Relaxed structures: Pnma SrRuO3(100) on P-3m1 SiTe2(01-11)

2 cells of SrRuO3(100) on 3 of SiTe2(01-11), with [011] along [10-1-1]; the film is strained by +2.0% and −4.0% in the plane and +1.1% along its normal. The learned potential PET-MAD placed the film on the substrate, for up to three pairs of terminations. DFT then relaxed up to 6 Å on each side of the interface, with the rest of the substrate held and the rest of the film rigid, and the same atoms of each slab alone.

The interface (60 O, 20 Ru, 12 Si, 20 Sr and 24 Te atoms), relaxed in r2SCAN+rVV10:
136
Lattice="5.6788 7.5335 0 -5.6788 7.5335 0 0 0 40.32" pbc="T T F"
Te -4.447 6.148 7.287
Te -0.662 6.148 7.287
Te 3.124 6.148 7.287
Te 0.557 2.462 8.228
Te -1.336 9.995 8.228
Te 2.45 9.995 8.228
Si -2.55 4.878 8.377
Si 1.236 4.878 8.377
Si -0.657 12.412 8.377
Te -1.956 4.929 10.844
Te 1.83 4.929 10.844
Te -0.063 12.463 10.844
Si 0.124 2.827 10.967
Si -1.769 10.361 10.967
Si 2.017 10.361 10.967
Te -3.716 8.491 11.207
Te 0.07 8.491 11.207
Te 3.856 8.491 11.207
Te -2.028 10.949 13.624
Te 0.107 3.194 13.702
Si 0.593 8.451 13.7
Si 3.731 9.293 13.667
Si -3.417 8.785 13.858
Te 1.633 10.775 13.94
Te 2.677 7.082 14.399
Te -1.339 7.262 14.721
Te -5.009 7.285 15.562
Te -1.576 2.693 16.775
Te -3.338 10.201 16.986
Te 3.649 5.87 17.298
Te -3.203 5.784 17.538
Si -2.032 8.107 17.68
Si 2.917 8.267 17.764
Si 0.319 1.333 17.901
Te 0.448 5.218 17.992
Te 0.467 9.104 18.002
O 3.594 5.235 19.199
O -2.356 5.092 19.347
O -2.165 8.355 19.305
O 3.336 8.439 19.333
Ru -0.421 1.137 20.11
Ru -0.603 4.957 20.308
O -0.822 3.038 20.35
Sr -3.342 10.63 20.359
O -0.92 10.6 20.433
Ru -0.524 12.487 20.417
Ru -0.558 8.69 20.471
Sr 2.438 10.56 20.539
O -0.157 14.328 20.498
O -0.308 6.807 20.712
Sr 2.216 6.769 20.743
Sr -3.385 6.797 20.757
O 1.024 1.42 21.594
O 0.954 4.648 21.679
O 0.979 8.986 21.744
O 0.953 12.163 21.752
O 3.66 5.114 22.034
O -1.949 5.029 22.066
O -1.894 8.515 22.082
O 3.685 8.489 22.062
Sr -0.589 2.991 22.996
Sr -0.647 10.571 23.108
O -3.859 6.784 23.232
Ru -3.482 8.685 23.234
Ru -3.488 4.892 23.277
Ru 2.164 4.907 23.261
O 1.777 6.789 23.261
Sr 5.01 6.804 23.334
Ru 2.194 8.678 23.28
O -3.125 10.57 23.329
Sr -0.69 6.76 23.368
O 2.598 10.555 23.375
O 0.603 1.351 24.466
O 0.583 4.661 24.504
O 0.596 8.902 24.52
O 0.595 12.217 24.517
O 3.434 5.146 24.8
O -2.247 5.16 24.827
O -2.263 8.437 24.809
O 3.431 8.405 24.819
Sr 2.136 3.016 25.911
Sr 2.136 10.55 25.911
Ru -0.684 1.133 26.035
Ru -0.684 4.899 26.035
O -0.371 6.783 26.015
Ru -0.684 8.666 26.035
Ru -0.684 12.433 26.035
O -0.371 14.316 26.015
O -0.998 3.016 26.056
O -0.998 10.55 26.056
Sr -3.505 6.783 26.16
Sr 2.174 6.783 26.16
O 0.9 1.349 27.27
O 0.9 4.683 27.27
O 0.9 8.883 27.27
O 0.9 12.217 27.27
O -1.939 5.116 27.597
O 3.74 5.116 27.597
O -1.939 8.45 27.597
O 3.74 8.45 27.597
Sr -0.666 3.016 28.707
Sr -0.666 10.55 28.707
Ru -3.524 4.899 28.832
Ru 2.155 4.899 28.832
O -3.837 6.783 28.811
O 1.841 6.783 28.811
Ru -3.524 8.666 28.832
Ru 2.155 8.666 28.832
O -3.21 10.55 28.852
O 2.469 10.55 28.852
Sr -0.703 6.783 28.957
Sr 4.976 6.783 28.957
O 0.57 1.349 30.067
O 0.57 4.683 30.067
O 0.57 8.883 30.067
O 0.57 12.217 30.067
O -2.269 5.116 30.394
O 3.41 5.116 30.394
O -2.269 8.45 30.394
O 3.41 8.45 30.394
Sr 2.136 3.016 31.503
Sr 2.136 10.55 31.503
Ru -0.684 1.133 31.628
O -0.998 3.016 31.649
Ru -0.684 4.899 31.628
O -0.371 6.783 31.608
Ru -0.684 8.666 31.628
O -0.998 10.55 31.649
Ru -0.684 12.433 31.628
O -0.371 14.316 31.608
Sr -3.505 6.783 31.753
Sr 2.174 6.783 31.753
O 0.9 1.349 32.863
O 0.9 4.683 32.863
O 0.9 8.883 32.863
O 0.9 12.217 32.863

The strained slab of Pnma SrRuO3(100) alone (60 O, 20 Ru and 20 Sr atoms), relaxed in r2SCAN+rVV10:
100
Lattice="5.6788 7.5335 0 -5.6788 7.5335 0 0 0 26.88" pbc="T T F"
O -2.148 4.859 6.739
O 3.531 4.859 6.739
O -2.148 8.37 6.739
O 3.531 8.37 6.739
Ru -0.647 0.934 7.781
Ru -0.647 4.762 7.781
O -0.161 6.614 7.787
Ru -0.647 8.467 7.781
Sr -3.297 10.381 7.754
Sr 2.382 10.381 7.754
Ru -0.647 12.295 7.781
O -0.161 14.148 7.787
O -0.79 2.848 7.92
O -0.79 10.381 7.92
Sr -3.365 6.615 7.986
Sr 2.314 6.615 7.986
O 1.01 4.507 9.066
O -4.669 8.722 9.066
O 1.01 8.722 9.066
O 1.009 12.041 9.065
O -1.95 4.944 9.5
O -1.95 8.285 9.5
O 3.729 8.285 9.5
O -1.95 12.478 9.5
Sr -0.597 2.848 10.476
Sr -0.596 10.381 10.476
O -3.87 6.615 10.644
O 1.808 6.615 10.644
Ru -3.484 4.735 10.668
Ru 2.195 4.735 10.668
Ru -3.484 8.494 10.668
Ru 2.195 8.494 10.668
O -3.101 10.381 10.728
O 2.578 10.381 10.728
Sr -0.645 6.615 10.776
Sr -0.645 14.148 10.776
O 0.61 1.193 11.914
O 0.61 4.502 11.914
O 0.61 8.727 11.914
O 0.61 12.036 11.914
O -2.233 4.979 12.223
O 3.446 4.979 12.223
O -2.233 8.25 12.223
O 3.446 8.25 12.223
Sr 2.132 2.848 13.315
Sr 2.132 10.381 13.315
Ru -0.689 0.964 13.44
Ru -0.689 4.731 13.44
O -0.375 6.615 13.42
Ru -0.689 8.498 13.44
Ru -0.689 12.265 13.44
O -0.375 14.148 13.42
O -1.002 2.848 13.46
O -1.002 10.381 13.46
Sr -3.51 6.615 13.565
Sr 2.169 6.615 13.565
O 0.896 4.515 14.675
O -4.783 8.714 14.675
O 0.896 8.714 14.675
O 0.896 12.048 14.675
O -1.944 4.947 15.002
O -1.943 8.282 15.002
O 3.735 8.282 15.002
O -1.944 12.481 15.002
Sr -0.67 2.848 16.111
Sr -0.67 10.381 16.111
Ru -3.528 4.731 16.236
Ru 2.151 4.731 16.236
O -3.842 6.615 16.216
O 1.837 6.615 16.216
Ru -3.528 8.498 16.236
Ru 2.151 8.498 16.236
O -3.215 10.381 16.257
O 2.464 10.381 16.257
Sr -0.707 6.615 16.361
Sr 4.971 6.615 16.361
O 0.566 1.181 17.471
O 0.566 4.515 17.471
O 0.566 8.714 17.471
O 0.566 12.049 17.471
O -2.273 4.947 17.798
O 3.405 4.947 17.798
O -2.274 8.282 17.798
O 3.405 8.282 17.798
Sr 2.132 2.848 18.908
Sr 2.132 10.381 18.908
Ru -0.689 0.964 19.033
Ru -0.689 4.731 19.033
O -0.375 6.615 19.012
Ru -0.689 8.498 19.033
Ru -0.689 12.265 19.033
O -0.375 14.148 19.012
O -1.002 2.848 19.053
O -1.002 10.381 19.053
Sr -3.51 6.615 19.158
Sr 2.169 6.615 19.158
O 0.896 4.515 20.268
O -4.783 8.714 20.268
O 0.896 8.714 20.268
O 0.896 12.048 20.268

The interface (60 O, 20 Ru, 12 Si, 20 Sr and 24 Te atoms), relaxed in r2SCAN+rVV10:
136
Lattice="5.6788 7.5335 0 -5.6788 7.5335 0 0 0 40.32" pbc="T T F"
Te -4.447 6.148 6.676
Te -0.662 6.148 6.676
Te 3.124 6.148 6.676
Te 0.557 2.462 7.617
Te -1.336 9.995 7.617
Te 2.45 9.995 7.617
Si -2.55 4.878 7.766
Si 1.236 4.878 7.766
Si -0.657 12.412 7.766
Te -1.956 4.929 10.233
Te 1.83 4.929 10.233
Te -0.063 12.463 10.233
Si 0.124 2.827 10.356
Si -1.769 10.361 10.356
Si 2.017 10.361 10.356
Te -3.716 8.491 10.596
Te 0.07 8.491 10.596
Te 3.856 8.491 10.596
Te 1.747 11.01 12.948
Te -0.239 3.469 12.955
Si -0.094 9.342 13.033
Si -3.103 8.392 13.104
Si 4.481 8.685 13.152
Te -2.218 10.782 13.282
Te -1.055 7.251 14.125
Te -5.044 7.288 14.205
Te 2.749 7.748 14.736
Te 0.653 10.974 16.156
Te -1.132 3.628 16.36
Si 2.679 9.382 16.852
Te -3.319 7.133 17.564
Si -0.552 10.039 18.102
Si 0.222 2.55 18.15
Te -0.493 7.459 18.27
Te 5.174 7.599 18.254
Te -2.905 11.096 18.266
O 0.046 10.676 19.478
O 0.043 3.218 19.607
O -3.292 7.185 19.619
O 2.451 7.046 19.762
O -1.424 5.294 20.533
Ru -1.629 7.204 20.667
Ru 3.993 7.186 20.727
O -1.241 12.82 20.721
Ru -1.628 3.456 20.811
Ru -1.585 10.959 20.757
Sr 1.278 9.019 20.933
Sr 1.227 12.862 20.907
Sr 1.172 5.297 20.966
O -1.862 9.088 20.961
O 3.711 9.129 20.983
Sr -4.327 9.086 21.053
O -0.026 14.887 22.048
O -0.01 7.268 22.068
O 2.643 3.694 22.204
O -0.146 10.734 22.199
O 2.611 11.273 22.21
O -0.113 3.266 22.297
O -2.907 6.908 22.352
O 2.837 6.894 22.416
Sr -1.542 9.01 23.5
Sr 4.11 9.034 23.523
O 1.636 9.055 23.545
Ru -4.412 7.154 23.606
Ru 1.285 7.155 23.624
O -4.017 9.052 23.602
Ru 1.243 10.957 23.611
O 0.866 12.826 23.635
Ru 1.264 3.413 23.655
Sr -1.592 5.274 23.672
O 0.895 5.29 23.695
Sr -1.584 12.765 23.661
O -0.204 3.12 24.939
O -0.254 7.412 24.872
O 5.425 7.408 24.875
O -0.225 10.66 24.907
O 2.642 3.614 25.108
O -3.089 6.919 25.13
O 2.579 6.957 25.141
O 2.623 11.142 25.078
Sr -4.389 9.036 26.263
Sr 1.29 9.036 26.263
Ru -1.531 3.386 26.388
O -1.217 5.269 26.368
Ru -1.531 7.152 26.388
Ru 4.148 7.152 26.388
O -1.845 9.036 26.408
O 3.834 9.036 26.408
Ru -1.531 10.919 26.388
O -1.217 12.803 26.368
Sr 1.327 5.269 26.513
Sr 1.327 12.803 26.513
O 0.054 3.17 27.623
O 0.054 7.369 27.623
O 0.054 10.703 27.623
O 0.054 14.902 27.623
O -2.786 6.936 27.95
O 2.893 6.936 27.95
O -2.786 11.136 27.95
O 2.893 11.136 27.95
Sr -1.512 9.036 29.06
Sr 4.167 9.036 29.06
Ru 1.308 3.386 29.184
O 0.995 5.269 29.164
Ru -4.37 7.152 29.184
Ru 1.308 7.152 29.184
O -4.057 9.036 29.205
O 1.622 9.036 29.205
Ru 1.308 10.919 29.184
O 0.995 12.803 29.164
Sr -1.55 5.269 29.309
Sr -1.55 12.803 29.309
O -0.276 3.17 30.419
O -0.276 7.369 30.419
O 5.402 7.369 30.419
O -0.276 10.703 30.419
O 2.563 3.602 30.746
O -3.116 6.936 30.746
O 2.563 6.936 30.746
O 2.563 11.136 30.746
Sr -4.389 9.036 31.856
Sr 1.29 9.036 31.856
Ru -1.531 3.386 31.981
O -1.217 5.269 31.96
Ru -1.531 7.152 31.981
Ru 4.148 7.152 31.981
O -1.845 9.036 32.001
O 3.834 9.036 32.001
Ru -1.531 10.919 31.981
O -1.217 12.803 31.96
Sr 1.327 5.269 32.106
Sr 1.327 12.803 32.106
O 0.054 7.369 33.216
O 0.054 14.902 33.216
O -2.786 11.136 33.543
O 2.893 11.136 33.543

The strained slab of Pnma SrRuO3(100) alone (60 O, 20 Ru and 20 Sr atoms), relaxed in r2SCAN+rVV10:
100
Lattice="5.6788 7.5335 0 -5.6788 7.5335 0 0 0 28" pbc="T T F"
O 0.094 3.432 7.247
O 0.095 10.967 7.249
O -3.137 7.135 7.326
O 2.541 7.135 7.326
Ru -1.381 3.524 8.331
O -1.825 9.194 8.344
O 3.853 9.194 8.344
Ru -1.38 11.058 8.331
Ru -1.628 7.281 8.362
Ru 4.051 7.281 8.362
Sr -4.306 9.188 8.379
Sr 1.373 9.188 8.379
O -1.193 5.428 8.46
Sr 1.29 5.397 8.493
Sr 1.29 12.93 8.493
O -1.193 12.961 8.46
O -5.62 7.51 9.63
O 0.059 7.51 9.631
O 2.686 3.681 9.727
O 2.686 11.215 9.728
O -0.09 3.264 9.93
O -0.09 10.797 9.93
O -2.84 7.075 10.063
O 2.839 7.075 10.063
Sr -1.523 9.126 11.103
Sr 4.156 9.126 11.103
Ru 1.315 3.486 11.226
O 0.941 5.374 11.181
Ru -4.378 7.252 11.229
Ru 1.3 7.252 11.229
Ru 1.314 11.02 11.226
O 0.941 12.907 11.181
Sr -1.544 5.321 11.253
O -3.992 9.139 11.278
O 1.687 9.139 11.278
Sr -1.544 12.855 11.253
O -0.277 7.464 12.477
O 5.402 7.464 12.477
O -0.167 3.23 12.559
O -0.167 10.763 12.559
O 2.695 3.721 12.69
O 2.695 11.255 12.69
O -3.099 7 12.771
O 2.579 7 12.771
Sr -4.377 9.117 13.875
Sr 1.302 9.117 13.875
Ru -1.519 3.467 14
O -1.205 5.35 13.98
Ru -1.519 7.233 14
Ru 4.16 7.233 14
O -1.832 9.117 14.02
O 3.846 9.117 14.02
Ru -1.519 11 14
O -1.205 12.883 13.98
Sr 1.339 5.35 14.125
Sr 1.339 12.883 14.125
O 0.066 3.25 15.235
O -5.613 7.45 15.235
O 0.066 7.45 15.235
O 0.066 10.784 15.235
O -2.773 3.683 15.562
O -2.773 7.017 15.562
O 2.905 7.017 15.562
O -2.773 11.216 15.562
Sr -1.5 9.117 16.672
Sr 4.179 9.117 16.672
Ru 1.321 3.467 16.797
O 1.007 5.35 16.776
Ru -4.358 7.233 16.797
Ru 1.321 7.233 16.797
O -4.045 9.117 16.817
O 1.634 9.117 16.817
Ru 1.321 11 16.797
O 1.007 12.883 16.776
Sr -1.537 5.35 16.921
Sr -1.538 12.883 16.921
O -0.264 3.25 18.031
O -0.264 7.45 18.031
O 5.415 7.45 18.031
O -0.264 10.784 18.031
O 2.575 3.683 18.358
O -3.104 7.017 18.358
O 2.575 7.017 18.358
O 2.575 11.216 18.358
Sr -4.377 9.117 19.468
Sr 1.302 9.117 19.468
Ru -1.519 3.467 19.593
O -1.205 5.35 19.572
Ru -1.519 7.233 19.593
Ru 4.16 7.233 19.593
O -1.832 9.117 19.613
O 3.846 9.117 19.613
Ru -1.519 11 19.593
O -1.205 12.883 19.572
Sr 1.339 5.35 19.718
Sr 1.339 12.883 19.718
O -5.613 7.45 20.828
O 0.066 7.45 20.828
O -2.773 3.683 21.155
O -2.773 11.216 21.155

The strained slab of Pnma SrRuO3(100) alone (60 O, 20 Ru and 20 Sr atoms), relaxed in r2SCAN+rVV10:
100
Lattice="5.6788 7.5335 0 -5.6788 7.5335 0 0 0 26.88" pbc="T T F"
O -0.67 3.554 6.642
Sr 2.613 3.554 6.639
O -0.671 11.088 6.642
Sr 2.613 11.088 6.639
O 0.083 7.321 6.924
O 0.084 14.855 6.924
Ru -0.363 1.61 6.989
Ru -0.363 5.499 6.989
Ru -0.363 9.143 6.989
Ru -0.363 13.033 6.989
O -2.091 5.736 7.578
O 3.588 5.736 7.578
O -2.09 8.906 7.578
O 3.588 8.906 7.578
O 1.183 2.087 7.901
O 1.183 5.021 7.901
O 1.183 9.621 7.901
O 1.183 12.555 7.901
O -2.65 3.554 9.178
Ru -3.118 5.454 9.25
Ru 2.561 5.454 9.249
Ru -3.118 9.188 9.25
Ru 2.561 9.188 9.25
O -2.65 11.088 9.178
O -3.469 7.321 9.423
O 2.21 7.321 9.423
Sr -0.206 3.554 9.536
Sr -0.22 7.321 9.458
Sr 5.459 7.321 9.458
Sr -0.206 11.088 9.536
O -1.526 5.633 10.562
O 4.153 5.633 10.562
O -1.526 9.009 10.562
O 4.153 9.009 10.562
O 1.286 1.917 10.847
O 1.286 5.192 10.847
O 1.286 9.45 10.847
O 1.286 12.725 10.847
Sr -3.08 7.321 11.989
Sr 2.599 7.321 11.989
Ru -0.259 1.671 12.114
O -0.573 3.554 12.094
Ru -0.259 5.438 12.114
O 0.054 7.321 12.135
Ru -0.259 9.204 12.114
O -0.573 11.088 12.094
Ru -0.259 12.971 12.114
O 0.054 14.855 12.135
Sr 2.561 3.554 12.239
Sr 2.561 11.088 12.239
O -1.844 5.654 13.349
O 3.835 5.654 13.349
O -1.844 8.988 13.349
O 3.835 8.988 13.349
O 0.995 1.887 13.676
O 0.996 5.221 13.676
O 0.996 9.421 13.676
O 0.996 12.755 13.676
Sr -0.278 7.321 14.786
Sr 5.401 7.321 14.786
Ru -3.099 5.438 14.911
Ru 2.58 5.438 14.911
O -3.412 7.321 14.931
O 2.267 7.321 14.931
Ru -3.099 9.204 14.911
Ru 2.58 9.204 14.911
O -2.785 11.088 14.89
O 2.894 11.088 14.89
Sr -0.24 3.554 15.036
Sr -0.241 11.088 15.036
O -1.514 5.654 16.146
O 4.165 5.654 16.146
O -1.514 8.988 16.146
O 4.165 8.988 16.146
O 1.325 1.887 16.473
O 1.326 5.221 16.473
O 1.326 9.421 16.473
O 1.325 12.755 16.473
Sr -3.08 7.321 17.582
Sr 2.599 7.321 17.582
Ru -0.259 1.671 17.707
O -0.573 3.554 17.687
Ru -0.259 5.438 17.707
O 0.054 7.321 17.728
Ru -0.259 9.204 17.707
O -0.573 11.088 17.687
Ru -0.259 12.971 17.707
O 0.054 14.855 17.728
Sr 2.561 3.554 17.832
Sr 2.561 11.088 17.832
O -1.844 5.654 18.942
O 3.835 5.654 18.942
O -1.844 8.988 18.942
O 3.835 8.988 18.942
O 0.995 1.887 19.269
O 0.996 5.221 19.269
O 0.996 9.421 19.269
O 0.996 12.755 19.269
Sr -0.278 7.321 20.379
Sr 5.401 7.321 20.379
